Relaxed point defects in NiGe64 (R-3m)

Each is one defect in a periodic cell, named by the atoms that it adds and removes. Nearby atoms may have rearranged, and its site needn't be the most stable one. Unless it was free, the lattice is the bulk crystal's, which may come from another functional.

Co in place of one Ni atom (CoGe64, atomic moments summing to 1 μB), relaxed in r2SCAN:
65
Lattice="-8.0339 4.6384 6.5761 -8.0339 -4.6384 -6.5761 0 -9.2768 6.5761" pbc="T T T"
Ge -8.034 -6.963 -3.676
Ge -10.056 -3.48 -3.673
Ge -6.011 -3.479 -3.673
Ge -8.033 -4.634 -2.883
Ge -8.034 -11.582 -0.462
Ge -13.972 -1.161 -0.484
Ge -2.095 -1.161 -0.484
Ge -10.039 -8.126 -0.413
Ge -6.027 -8.125 -0.413
Ge -12.051 -4.654 -0.41
Ge -4.016 -4.654 -0.41
Ge -8.034 -4.637 -0.42
Ge -10.047 -1.158 -0.418
Ge -6.02 -1.159 -0.418
Ge -8.033 -9.286 0.428
Ge -10.034 -5.801 0.409
Ge -6.033 -5.801 0.41
Ge -12.035 -2.342 0.437
Ge -8.034 -2.314 0.406
Ge -4.031 -2.343 0.437
Ge -12.04 -9.277 2.84
Ge -4.027 -9.276 2.84
Ge -14.059 -5.792 2.844
Ge -2.009 -5.792 2.844
Ge -10.049 1.153 2.847
Ge -6.018 1.153 2.847
Ge -8.033 -9.292 2.888
Ge -10.041 -5.801 2.87
Ge -6.027 -5.801 2.87
Ge -12.06 -2.319 2.896
Ge -8.034 -2.311 2.866
Ge -4.007 -2.319 2.895
Ge -10.051 -10.435 3.701
Ge -6.015 -10.435 3.702
Ge -12.06 -6.96 3.671
Ge -8.034 -6.963 3.691
Ge -4.007 -6.96 3.671
Ge -14.064 -3.487 3.708
Ge -10.038 -3.477 3.691
Ge -6.03 -3.477 3.691
Ge -2.003 -3.487 3.708
Ge -12.042 0.004 3.712
Ge -8.034 0.018 3.674
Ge -4.026 0.004 3.712
Ge -12.059 -6.954 6.13
Ge -4.009 -6.954 6.13
Ge -8.034 0.044 6.136
Ge -8.034 -6.962 6.151
Ge -10.032 -3.479 6.151
Ge -6.035 -3.478 6.15
Ge -14.012 -8.134 7.039
Ge -10.051 -8.118 6.967
Ge -6.017 -8.119 6.967
Ge -2.056 -8.134 7.039
Ge -12.05 -4.633 6.963
Ge -8.033 -4.642 6.984
Ge -4.017 -4.633 6.963
Ge -10.031 -1.149 6.966
Ge -6.036 -1.149 6.966
Ge -8.034 2.354 7.029
Ge -8.033 -4.639 9.453
Ge -10.062 -5.801 10.225
Ge -6.004 -5.801 10.225
Ge -8.034 -2.303 10.236
Co -8.034 -4.64 12.958

Co in place of one Ni atom (CoGe128Ni, charge -1), loosely relaxed in r2SCAN:
130
Lattice="-8.0339 -13.9152 0 -16.0679 0 0 0 -9.2768 -13.1523" pbc="T T T"
Co -16.072 -9.298 -12.864
Ge -18.093 -22.036 -12.766
Ge -14.052 -22.04 -12.764
Ge -20.087 -18.561 -12.762
Ge -12.043 -18.559 -12.764
Ge -18.073 -15.073 -12.763
Ge -14.066 -15.062 -12.765
Ge -10.039 -15.077 -12.764
Ge -6.025 -15.074 -12.762
Ge -8.03 -11.6 -12.765
Ge -22.054 -22.027 -12.711
Ge -10.084 -22.01 -12.724
Ge -16.061 -18.561 -12.732
Ge -8.023 -18.599 -12.727
Ge -16.053 -11.647 -12.712
Ge -12.082 -11.58 -12.734
Ge -3.972 -11.586 -12.727
Ge -20.092 -18.555 -10.298
Ge -16.069 -18.555 -10.259
Ge -12.048 -18.556 -10.3
Ge -8.033 -18.559 -10.26
Ge -18.077 -15.067 -10.298
Ge -14.067 -15.061 -10.299
Ge -10.042 -15.071 -10.295
Ge -6.031 -15.071 -10.292
Ge -16.069 -11.618 -10.262
Ge -12.062 -11.591 -10.267
Ge -8.036 -11.599 -10.296
Ge -4.009 -11.594 -10.261
Ge -14.04 -8.104 -10.262
Ge -10.056 -8.119 -10.3
Ge -6.019 -8.12 -10.299
Ge -2.033 -8.102 -10.27
Ge -18.087 -19.722 -9.478
Ge -14.044 -19.724 -9.477
Ge -20.079 -16.236 -9.493
Ge -16.066 -16.224 -9.478
Ge -12.056 -16.236 -9.498
Ge -8.032 -16.234 -9.46
Ge -10.043 -12.755 -9.466
Ge -6.024 -12.756 -9.461
Ge -16.068 -9.277 -9.527
Ge -8.034 -9.273 -9.498
Ge -22.082 -19.711 -9.439
Ge -10.045 -19.71 -9.442
Ge -18.072 -12.766 -9.438
Ge -14.056 -12.762 -9.436
Ge -12.043 -9.279 -9.437
Ge -4.019 -9.278 -9.44
Ge -20.103 -16.228 -7.033
Ge -16.076 -16.185 -7.02
Ge -12.046 -16.227 -7.036
Ge -8.037 -16.23 -6.991
Ge -18.075 -12.761 -6.978
Ge -14.059 -12.757 -6.976
Ge -10.041 -12.758 -6.996
Ge -6.03 -12.755 -6.992
Ge -16.074 -9.271 -7.034
Ge -12.051 -9.276 -6.976
Ge -8.041 -9.283 -7.036
Ge -4.023 -9.275 -6.979
Ge -14.054 -5.799 -6.981
Ge -10.09 -5.815 -7.02
Ge -5.98 -5.824 -7.017
Ge -2.012 -5.797 -6.982
Ni -16.068 -18.553 -6.585
Ge -22.09 -17.401 -6.183
Ge -18.122 -17.368 -6.151
Ge -10.047 -17.398 -6.185
Ge -20.079 -13.92 -6.185
Ge -12.049 -13.922 -6.181
Ge -8.029 -13.919 -6.164
Ge -18.065 -10.435 -6.181
Ge -14.07 -10.431 -6.175
Ge -10.038 -10.437 -6.181
Ge -6.029 -10.432 -6.185
Ge -16.063 -6.967 -6.176
Ge -14.012 -17.377 -6.149
Ge -16.062 -13.909 -6.132
Ge -12.053 -6.967 -6.131
Ge -8.026 -7.006 -6.149
Ge -4.001 -6.967 -6.133
Ge -20.085 -13.919 -3.726
Ge -16.066 -13.919 -3.67
Ge -12.048 -13.922 -3.72
Ge -8.033 -13.919 -3.693
Ge -18.076 -10.436 -3.712
Ge -14.059 -10.435 -3.706
Ge -10.033 -10.436 -3.719
Ge -6.037 -10.43 -3.725
Ge -16.069 -6.963 -3.706
Ge -12.042 -6.959 -3.668
Ge -8.036 -6.967 -3.69
Ge -4.027 -6.958 -3.673
Ge -14.055 -3.474 -3.724
Ge -10.057 -3.47 -3.69
Ge -6.016 -3.47 -3.69
Ge -2.02 -3.472 -3.726
Ge -22.078 -15.082 -2.904
Ge -18.082 -15.073 -2.867
Ge -14.043 -15.075 -2.865
Ge -10.045 -15.084 -2.896
Ge -20.092 -11.599 -2.914
Ge -16.064 -11.593 -2.875
Ge -12.039 -11.602 -2.909
Ge -8.026 -11.595 -2.896
Ge -18.074 -8.123 -2.879
Ge -14.057 -8.122 -2.872
Ge -10.031 -8.133 -2.864
Ge -6.029 -8.129 -2.866
Ge -16.069 -4.633 -2.918
Ge -12.054 -4.636 -2.869
Ge -8.033 -4.638 -2.905
Ge -4.009 -4.636 -2.872
Ge -16.079 -4.628 -0.453
Ge -14.064 -1.157 -0.456
Ge -20.105 -11.597 -0.448
Ge -16.074 -11.595 -0.405
Ge -12.054 -11.595 -0.445
Ge -8.05 -11.605 -0.446
Ge -18.071 -8.123 -0.409
Ge -14.065 -8.114 -0.403
Ge -10.026 -8.132 -0.398
Ge -6.039 -8.126 -0.402
Ge -12.058 -4.622 -0.405
Ge -8.038 -4.637 -0.43
Ge -4.015 -4.625 -0.408
Ge -10.061 -1.164 -0.402
Ge -6.004 -1.169 -0.399
Ge -2.011 -1.145 -0.448

One interstitial H atom (Ge64HNi, net moment 1 μB), relaxed in r2SCAN with the lattice free:
66
Lattice="-8.0437 4.644 6.5791 -8.0437 -4.644 -6.5791 0 -9.2881 6.5791" pbc="T T T"
Ni -8.047 -4.642 -6.563
Ge -8.047 -6.983 -3.69
Ge -10.074 -3.471 -3.69
Ge -6.019 -3.471 -3.69
Ge -8.047 -4.642 -2.905
Ge -8.047 -11.548 -0.447
Ge -10.052 -8.125 -0.406
Ge -6.041 -8.125 -0.406
Ge -12.066 -4.637 -0.406
Ge -8.047 -4.642 -0.433
Ge -4.027 -4.637 -0.406
Ge -14.028 -1.188 -0.447
Ge -10.06 -1.163 -0.406
Ge -6.033 -1.163 -0.406
Ge -2.065 -1.188 -0.447
Ge -10.053 -5.8 0.401
Ge -6.04 -5.8 0.401
Ge -8.047 -2.324 0.401
Ge -8.047 -9.266 0.454
Ge -12.052 -2.329 0.454
Ge -4.041 -2.329 0.454
Ge -12.055 -9.296 2.848
Ge -4.038 -9.296 2.848
Ge -14.081 -5.786 2.848
Ge -2.012 -5.786 2.848
Ge -10.073 1.157 2.848
Ge -6.02 1.157 2.848
Ge -8.047 -9.283 2.911
Ge -10.054 -5.801 2.866
Ge -6.039 -5.801 2.866
Ge -12.066 -2.321 2.911
Ge -8.047 -2.324 2.866
Ge -4.027 -2.321 2.911
Ge -10.06 -10.444 3.714
Ge -6.033 -10.444 3.714
Ge -12.075 -6.967 3.658
Ge -8.047 -6.956 3.707
Ge -4.018 -6.967 3.658
Ge -14.078 -3.484 3.714
Ge -10.051 -3.485 3.707
Ge -6.043 -3.485 3.707
Ge -2.015 -3.484 3.714
Ge -12.065 0.003 3.714
Ge -8.047 0.01 3.658
Ge -4.028 0.003 3.714
Ge -12.044 -6.95 6.119
Ge -4.049 -6.95 6.119
Ge -8.047 -0.026 6.119
Ge -8.047 -6.951 6.169
Ge -10.046 -3.487 6.169
Ge -6.047 -3.487 6.169
Ge -14.017 -8.089 7.012
Ge -10.056 -8.128 6.97
Ge -6.038 -8.128 6.97
Ge -2.076 -8.089 7.012
Ge -12.071 -4.638 6.97
Ge -8.047 -4.642 7.025
Ge -4.023 -4.638 6.97
Ge -10.062 -1.158 6.97
Ge -6.032 -1.158 6.97
Ge -8.047 2.252 7.012
Ge -8.047 -4.642 9.517
Ge -10.09 -5.822 10.25
Ge -6.003 -5.822 10.25
Ge -8.047 -2.282 10.25
H -8.047 -4.642 11.687

One interstitial Mg atom (Ge64MgNi), relaxed in r2SCAN with the lattice free:
66
Lattice="-8.063 4.6561 6.5668 -8.0986 -4.629 -6.6294 0.0412 -9.3208 6.6232" pbc="T T T"
Ge -8.14 -7.002 -3.805
Ge -10.158 -3.494 -3.769
Ge -6.104 -3.471 -3.755
Ge -8.131 -4.663 -2.949
Ni -14.876 -0.701 -0.804
Ge -8.191 -11.574 -0.489
Ge -10.123 -8.119 -0.476
Ge -12.148 -4.671 -0.478
Ge -8.12 -4.675 -0.473
Ge -6.07 -1.144 -0.455
Ge -2.105 -1.148 -0.471
Ge -6.101 -8.15 -0.435
Ge -4.072 -4.647 -0.424
Ge -10 -1.203 -0.442
Ge -8.134 -9.281 0.382
Ge -10.141 -5.817 0.366
Ge -6.094 -5.819 0.38
Ge -8.013 -2.368 0.387
Ge -4.084 -2.319 0.388
Ge -11.963 -2.437 0.498
Ge -14.099 -1.22 1.197
Ge -12.211 -9.338 2.718
Ge -14.176 -5.816 2.835
Ge -10.116 -5.841 2.844
Ge -6.108 1.178 2.825
Ge -8.098 -9.31 2.857
Ge -4.079 -9.318 2.874
Ge -6.086 -5.82 2.854
Ge -2.062 -5.816 2.861
Ge -8.094 -2.341 2.858
Ge -4.063 -2.323 2.861
Ge -10.132 1.163 2.855
Ge -12.044 -2.383 2.963
Ge -10.13 -10.477 3.646
Ge -12.153 -6.997 3.639
Ge -6.086 -10.477 3.71
Ge -8.101 -6.991 3.673
Ge -4.068 -6.991 3.679
Ge -14.17 -3.493 3.664
Ge -10.058 -3.544 3.738
Ge -6.073 -3.49 3.676
Ge -2.053 -3.5 3.694
Ge -12.143 0.004 3.677
Ge -8.104 -0.008 3.656
Ge -4.094 0.009 3.674
Mg -12.452 -9.62 5.464
Ge -8.095 -6.986 6.143
Ge -6.084 -3.484 6.148
Ge -8.115 -0.006 6.127
Ge -4.071 -7.003 6.15
Ge -12.15 -6.899 6.155
Ge -10.081 -3.485 6.17
Ge -14.252 -8.025 6.925
Ge -4.041 -4.659 6.904
Ge -8.16 2.332 6.853
Ge -6.082 -8.155 6.993
Ge -2.058 -8.154 7.005
Ge -10.109 -8.144 7
Ge -8.099 -4.658 6.968
Ge -12.119 -4.589 6.978
Ge -10.118 -1.159 6.962
Ge -6.091 -1.158 6.988
Ge -8.109 -4.653 9.406
Ge -8.117 -2.335 10.243
Ge -10.117 -5.811 10.25
Ge -6.17 -5.843 10.28

One interstitial Fe atom (FeGe64Ni, net moment 2.1 μB), relaxed in r2SCAN with the lattice free:
66
Lattice="-8.0405 4.6422 6.6118 -8.0506 -4.6675 -6.6064 -0.0169 -9.3057 6.6063" pbc="T T T"
Ge -8.053 -7.003 -3.718
Ge -10.068 -3.499 -3.672
Ge -6.032 -3.512 -3.67
Ge -8.052 -4.677 -2.887
Ge -8.138 -11.672 -0.493
Ge -14.047 -1.236 -0.478
Ge -10.049 -8.173 -0.435
Ge -6.001 -8.057 -0.447
Ge -12.074 -4.682 -0.402
Ge -8.061 -4.657 -0.419
Ge -4.028 -4.659 -0.398
Ge -10.077 -1.166 -0.397
Ge -6.033 -1.173 -0.414
Ge -2.067 -1.202 -0.439
Ge -10.051 -5.845 0.397
Ge -12.062 -2.359 0.434
Ge -8.054 -2.33 0.403
Ge -4.041 -2.345 0.45
Ge -8.065 -9.294 0.495
Ge -6.05 -5.785 0.45
Ge -2.023 -5.82 2.85
Ge -12.071 -9.338 2.852
Ge -4.031 -9.303 2.895
Ge -14.088 -5.834 2.882
Ge -10.053 -5.834 2.86
Ge -6.046 -5.827 2.917
Ge -12.075 -2.333 2.894
Ge -8.045 -2.338 2.874
Ge -4.02 -2.331 2.917
Ge -6.027 1.149 2.866
Ge -10.075 1.151 2.895
Ge -8.079 -9.311 2.951
Ge -6.045 -10.477 3.721
Ge -12.062 -7.012 3.652
Ge -8.063 -6.983 3.743
Ge -4.02 -6.984 3.709
Ge -14.079 -3.502 3.708
Ge -10.061 -3.509 3.686
Ge -6.039 -3.496 3.729
Ge -2.003 -3.509 3.708
Ge -8.046 -0.007 3.686
Ge -4.029 -0.004 3.738
Ge -10.089 -10.482 3.751
Ge -12.066 -0.021 3.753
Ge -12.054 -6.991 6.108
Ge -8.074 -6.986 6.206
Ge -4.049 -6.985 6.169
Ge -10.023 -3.491 6.153
Ge -6.028 -3.5 6.2
Ge -8.047 -0.032 6.153
Fe -14.096 -5.85 6.607
Ni -8.06 4.605 6.607
Ge -6.055 -8.157 7.005
Ge -10.091 -8.149 7.038
Ge -8.04 -4.669 7.022
Ge -4.009 -4.669 7
Ge -10.058 -1.177 7.001
Ge -6.036 -1.171 7.018
Ge -8.045 2.249 7.042
Ge -14.077 -8.243 7.096
Ge -2.084 -8.143 7.081
Ge -12.015 -4.585 7.05
Ge -8.062 -4.671 9.49
Ge -10.076 -5.835 10.321
Ge -6.034 -5.828 10.275
Ge -8.063 -2.34 10.273

One interstitial O atom (Ge64NiO), relaxed in r2SCAN with the lattice free:
66
Lattice="-8.0285 4.7007 6.6014 -8.0285 -4.7007 -6.6014 0 -9.3127 6.5394" pbc="T T T"
Ge -8.035 -7.018 -3.738
Ge -10.042 -3.526 -3.7
Ge -6.027 -3.526 -3.7
Ge -8.035 -4.694 -2.894
Ge -14.075 -1.175 -0.486
Ge -1.994 -1.175 -0.486
Ge -10.054 -8.137 -0.429
Ge -6.015 -8.137 -0.429
Ge -8.035 -4.675 -0.426
Ge -12.062 -4.647 -0.414
Ge -4.007 -4.647 -0.414
Ge -10.052 -1.18 -0.41
Ge -6.017 -1.18 -0.41
Ge -8.035 -11.398 -0.28
Ge -10.056 -5.814 0.403
Ge -6.013 -5.814 0.403
Ge -12.079 -2.312 0.423
Ge -8.035 -2.349 0.401
Ge -3.99 -2.312 0.423
Ge -8.035 -9.148 0.545
Ge -12.052 -9.365 2.812
Ge -4.017 -9.365 2.812
Ge -14.031 -5.797 2.834
Ge -2.038 -5.797 2.834
Ge -10.054 -5.848 2.872
Ge -6.015 -5.848 2.872
Ge -8.035 -2.369 2.868
Ge -12.072 -2.343 2.891
Ge -3.997 -2.343 2.891
Ge -10.092 1.036 2.851
Ge -5.977 1.036 2.851
Ge -8.035 -9.29 2.97
Ge -10.052 -10.511 3.674
Ge -6.017 -10.511 3.674
Ge -12.07 -7.033 3.664
Ge -8.035 -6.967 3.741
Ge -3.999 -7.033 3.664
Ge -14.068 -3.49 3.7
Ge -10.055 -3.515 3.694
Ge -6.014 -3.515 3.694
Ge -2.001 -3.49 3.7
Ge -12.087 -0.043 3.728
Ge -8.035 -0.042 3.683
Ge -3.983 -0.043 3.728
Ge -12.071 -6.998 6.126
Ge -3.998 -6.998 6.126
Ge -8.035 0.031 6.146
Ge -8.035 -6.964 6.19
Ge -10.058 -3.473 6.162
Ge -6.011 -3.473 6.162
Ge -10.057 -8.168 6.94
Ge -6.012 -8.168 6.94
Ge -14.082 -8.108 6.992
Ge -1.987 -8.108 6.992
Ge -12.062 -4.663 6.957
Ge -4.008 -4.663 6.957
Ge -8.035 -4.617 6.973
Ge -10.036 -1.136 6.975
Ge -6.033 -1.136 6.975
Ge -8.035 2.363 7.002
Ge -8.035 -5.071 9.38
Ge -10.132 -5.995 10.197
Ge -5.937 -5.995 10.197
Ge -8.035 -1.916 10.495
O -8.035 -3.728 10.598
Ni -8.035 -4.369 12.615

One interstitial B atom (BGe64Ni, net moment 0.9 μB), relaxed in r2SCAN with the lattice free:
66
Lattice="-8.03 4.7351 6.6137 -8.03 -4.7351 -6.6137 0 -9.3439 6.5247" pbc="T T T"
Ge -8.005 -7.053 -3.762
Ge -10.015 -3.54 -3.725
Ge -5.995 -3.54 -3.725
Ge -8.005 -4.714 -2.926
Ge -8.005 -4.69 -0.453
Ge -14.066 -1.182 -0.505
Ge -1.943 -1.182 -0.505
Ge -10.03 -8.158 -0.448
Ge -5.98 -8.158 -0.448
Ge -12.04 -4.658 -0.435
Ge -3.969 -4.658 -0.435
Ge -10.024 -1.188 -0.428
Ge -5.985 -1.188 -0.428
Ge -8.005 -11.38 -0.336
Ge -10.032 -5.827 0.379
Ge -5.977 -5.827 0.379
Ge -8.005 -2.358 0.383
Ge -12.051 -2.314 0.412
Ge -3.958 -2.314 0.412
Ge -8.005 -9.148 0.542
Ge -12.039 -9.403 2.793
Ge -3.97 -9.403 2.793
Ge -10.026 -5.861 2.849
Ge -5.984 -5.861 2.849
Ge -13.993 -5.758 2.826
Ge -2.017 -5.758 2.826
Ge -10.071 1.033 2.834
Ge -5.939 1.033 2.834
Ge -8.005 -2.376 2.854
Ge -12.032 -2.334 2.881
Ge -3.978 -2.334 2.881
Ge -8.005 -9.314 2.951
Ge -10.026 -10.547 3.64
Ge -5.984 -10.547 3.64
Ge -12.051 -7.048 3.629
Ge -3.959 -7.048 3.629
Ge -8.005 -6.992 3.703
Ge -14.022 -3.467 3.69
Ge -10.024 -3.522 3.684
Ge -5.986 -3.522 3.684
Ge -1.988 -3.467 3.69
Ge -12.058 -0.037 3.715
Ge -8.005 -0.04 3.665
Ge -3.952 -0.037 3.715
Ge -12.017 -6.998 6.09
Ge -8.005 -6.992 6.135
Ge -3.992 -6.998 6.09
Ge -8.005 0.011 6.133
Ge -10.016 -3.484 6.156
Ge -5.993 -3.484 6.156
Ge -10.02 -8.199 6.906
Ge -5.989 -8.199 6.906
Ge -12.028 -4.663 6.946
Ge -8.005 -4.674 6.941
Ge -3.982 -4.663 6.946
Ge -14.037 -8.083 6.951
Ge -1.972 -8.083 6.951
Ge -10.009 -1.137 6.976
Ge -6.001 -1.137 6.976
Ge -8.005 2.34 6.994
Ge -8.005 -5.146 9.32
Ge -10.097 -6.039 10.18
Ge -5.912 -6.039 10.18
Ge -8.005 -1.812 10.463
B -8.005 -3.776 10.734
Ni -8.005 -4.293 12.587
